Relaxed structures from a DFT study of BH3 adsorbed on Si(100)-(2×1), with one OH and one H on each dimer, and every OH on the same side of the row

They can include metastable forms and reference structures, such as a clean host or a free molecule. Learned potentials proposed many of the starting structures, and made any amorphous part.

A slab (BH27O4Si56), relaxed in r2SCAN+rVV10 with the first 32 atoms held:
88
Lattice="10.8715 0 0 0 10.8715 0 0 0 28" pbc="T T F"
H 0.806 0.806 5.006
H 6.239 0.804 5
H 1.912 1.912 5.006
H 7.35 1.914 5
H 3.524 3.524 5.006
H 8.957 3.522 5
H 4.63 4.63 5.006
H 10.068 4.632 5
H 0.804 6.239 5
H 6.242 6.242 5.006
H 7.348 7.348 5.006
H 1.914 7.35 5
H 3.522 8.957 5
H 8.959 8.959 5.006
H 4.632 10.068 5
H 10.066 10.066 5.006
Si 0 0 5.928
Si 5.436 0 5.928
Si 2.718 2.718 5.928
Si 8.154 2.718 5.928
Si 0 5.436 5.928
Si 5.436 5.436 5.928
Si 2.718 8.154 5.928
Si 8.154 8.154 5.928
Si 4.077 1.359 7.287
Si 9.513 1.359 7.287
Si 1.359 4.077 7.287
Si 6.795 4.077 7.287
Si 4.077 6.795 7.287
Si 9.513 6.795 7.287
Si 1.359 9.513 7.287
Si 6.795 9.513 7.287
Si 8.132 0.025 8.644
Si 5.459 2.704 8.643
Si 10.849 2.738 8.646
Si 8.175 5.406 8.641
Si 2.696 5.459 8.645
Si 0.03 8.134 8.641
Si 5.412 8.176 8.643
Si 2.731 10.849 8.645
Si 1.347 1.352 9.932
Si 4.079 4.082 9.927
Si 6.786 6.78 9.912
Si 9.529 9.522 9.914
Si 6.799 1.37 10.076
Si 9.509 4.072 10.083
Si 1.365 6.8 10.083
Si 4.067 9.509 10.076
Si 2.736 2.696 11.229
Si 8.192 8.117 11.193
Si 5.43 5.442 11.263
Si 10.865 10.87 11.275
Si 5.427 0.011 11.452
Si 8.156 2.715 11.496
Si 0.009 5.429 11.467
Si 2.719 8.156 11.496
Si 6.891 9.435 12.614
Si 4.013 1.423 12.738
Si 1.439 3.989 12.688
Si 6.719 4.144 12.737
Si 9.46 6.858 12.721
Si 9.57 1.289 12.78
Si 4.125 6.721 12.77
Si 1.295 9.585 12.752
Si 5.99 7.661 13.844
Si 7.668 5.935 13.937
Si 8.619 10.316 13.93
Si 2.218 0.509 13.961
Si 0.512 2.233 13.962
Si 4.929 3.221 13.955
Si 3.184 4.907 13.972
Si 10.373 8.648 13.951
H 2.591 0.152 15.361
H 5.303 2.843 15.35
H 8.007 5.617 15.356
H 3.356 8.161 15.363
O 5.621 8.274 15.417
H 10.71 8.274 15.357
O 7.909 10.536 15.433
O 0.048 2.694 15.487
O 2.585 5.227 15.476
H 6.13 9.042 15.715
H 0.608 3.354 15.911
H 3.069 5.911 15.973
H 8.415 0.132 16.104
B 4.224 8.031 16.203
H 4.311 6.898 16.642
H 4.201 8.866 17.067

A slab (BH27O4Si56), relaxed in r2SCAN+rVV10 with the first 32 atoms held:
88
Lattice="10.8715 0 0 0 10.8715 0 0 0 28" pbc="T T F"
H 0.806 0.806 5.006
H 6.239 0.804 5
H 1.912 1.912 5.006
H 7.35 1.914 5
H 3.524 3.524 5.006
H 8.957 3.522 5
H 4.63 4.63 5.006
H 10.068 4.632 5
H 0.804 6.239 5
H 6.242 6.242 5.006
H 7.348 7.348 5.006
H 1.914 7.35 5
H 3.522 8.957 5
H 8.959 8.959 5.006
H 4.632 10.068 5
H 10.066 10.066 5.006
Si 0 0 5.928
Si 5.436 0 5.928
Si 2.718 2.718 5.928
Si 8.154 2.718 5.928
Si 0 5.436 5.928
Si 5.436 5.436 5.928
Si 2.718 8.154 5.928
Si 8.154 8.154 5.928
Si 4.077 1.359 7.287
Si 9.513 1.359 7.287
Si 1.359 4.077 7.287
Si 6.795 4.077 7.287
Si 4.077 6.795 7.287
Si 9.513 6.795 7.287
Si 1.359 9.513 7.287
Si 6.795 9.513 7.287
Si 8.131 0.022 8.641
Si 5.459 2.693 8.645
Si 10.847 2.744 8.643
Si 8.174 5.419 8.646
Si 2.695 5.458 8.641
Si 0.02 8.131 8.646
Si 5.415 8.176 8.644
Si 2.743 10.849 8.642
Si 1.36 1.36 9.914
Si 4.079 4.08 9.919
Si 6.793 6.799 9.93
Si 9.502 9.507 9.922
Si 6.801 1.357 10.081
Si 9.513 4.082 10.081
Si 1.358 6.79 10.079
Si 4.08 9.513 10.08
Si 2.719 2.718 11.234
Si 5.443 5.427 11.245
Si 0.002 10.865 11.223
Si 8.152 8.153 11.261
Si 8.161 2.717 11.477
Si 0.001 5.435 11.485
Si 2.73 8.139 11.471
Si 5.455 10.857 11.48
Si 9.594 1.281 12.71
Si 4.04 1.445 12.698
Si 1.431 4 12.73
Si 6.732 4.141 12.73
Si 4.159 6.721 12.729
Si 9.445 6.864 12.739
Si 1.269 9.549 12.694
Si 6.865 9.436 12.767
Si 2.256 0.46 13.841
Si 0.52 2.184 13.938
Si 4.938 3.226 13.947
Si 3.216 4.932 13.949
Si 7.66 5.924 13.954
Si 5.948 7.623 13.989
Si 10.363 8.66 13.957
Si 8.66 10.386 13.965
H 3.675 9.884 14.579
H 5.301 2.84 15.343
H 8.034 5.543 15.349
H 10.758 8.289 15.346
H 2.374 0.403 15.48
O 0.021 2.51 15.492
O 2.682 5.306 15.479
O 8.181 10.842 15.484
O 5.564 7.898 15.577
B 3.187 10.259 15.63
H 5.131 8.734 15.785
H 8.75 0.599 15.939
H 0.531 3.165 15.98
H 3.236 5.905 15.99
H 2.467 9.432 16.115
H 4.012 10.81 16.308

A slab (BH27O4Si56), relaxed in r2SCAN+rVV10 with the first 32 atoms held:
88
Lattice="10.8715 0 0 0 10.8715 0 0 0 28" pbc="T T F"
H 0.806 0.806 5.006
H 6.239 0.804 5
H 1.912 1.912 5.006
H 7.35 1.914 5
H 3.524 3.524 5.006
H 8.957 3.522 5
H 4.63 4.63 5.006
H 10.068 4.632 5
H 0.804 6.239 5
H 6.242 6.242 5.006
H 7.348 7.348 5.006
H 1.914 7.35 5
H 3.522 8.957 5
H 8.959 8.959 5.006
H 4.632 10.068 5
H 10.066 10.066 5.006
Si 0 0 5.928
Si 5.436 0 5.928
Si 2.718 2.718 5.928
Si 8.154 2.718 5.928
Si 0 5.436 5.928
Si 5.436 5.436 5.928
Si 2.718 8.154 5.928
Si 8.154 8.154 5.928
Si 4.077 1.359 7.287
Si 9.513 1.359 7.287
Si 1.359 4.077 7.287
Si 6.795 4.077 7.287
Si 4.077 6.795 7.287
Si 9.513 6.795 7.287
Si 1.359 9.513 7.287
Si 6.795 9.513 7.287
Si 8.144 0.019 8.647
Si 5.449 2.7 8.648
Si 10.847 2.742 8.644
Si 2.704 5.44 8.644
Si 8.173 5.415 8.639
Si 0.016 8.148 8.641
Si 5.412 8.178 8.642
Si 2.739 10.851 8.646
Si 1.354 1.361 9.926
Si 6.791 6.792 9.917
Si 4.059 4.052 9.958
Si 1.363 6.799 10.037
Si 9.53 9.531 9.955
Si 6.799 1.36 10.061
Si 9.506 4.079 10.073
Si 4.081 9.516 10.077
Si 5.446 5.419 11.242
Si 8.16 8.145 11.234
Si 0.044 0.01 11.295
Si 2.7 2.67 11.296
Si 10.866 5.47 11.431
Si 2.718 8.13 11.441
Si 5.448 0.015 11.462
Si 8.144 2.718 11.47
Si 9.559 1.29 12.74
Si 1.41 4.067 12.69
Si 6.719 4.135 12.74
Si 4.154 6.726 12.704
Si 9.442 6.861 12.72
Si 6.866 9.441 12.702
Si 1.337 9.541 12.731
Si 4.014 1.378 12.766
Si 4.914 3.218 13.949
Si 3.208 4.953 13.937
Si 7.649 5.938 13.933
Si 5.94 7.651 13.934
Si 10.385 8.645 13.929
Si 0.095 2.654 14.043
Si 8.646 10.337 13.955
Si 2.592 0.076 14.127
H 1.552 2.392 14.845
H 3.475 10.064 14.951
H 0.198 0.867 15.235
O 10.042 3.443 15.15
B 1.362 1.216 15.266
H 8 5.608 15.346
H 10.73 8.276 15.337
H 5.278 2.886 15.36
O 2.655 5.364 15.453
O 5.444 8.018 15.48
O 8.071 10.661 15.485
H 10.44 4.188 15.611
H 5.946 8.705 15.929
H 3.211 5.967 15.956
H 8.634 0.315 16.061
H 1.676 1.423 16.408
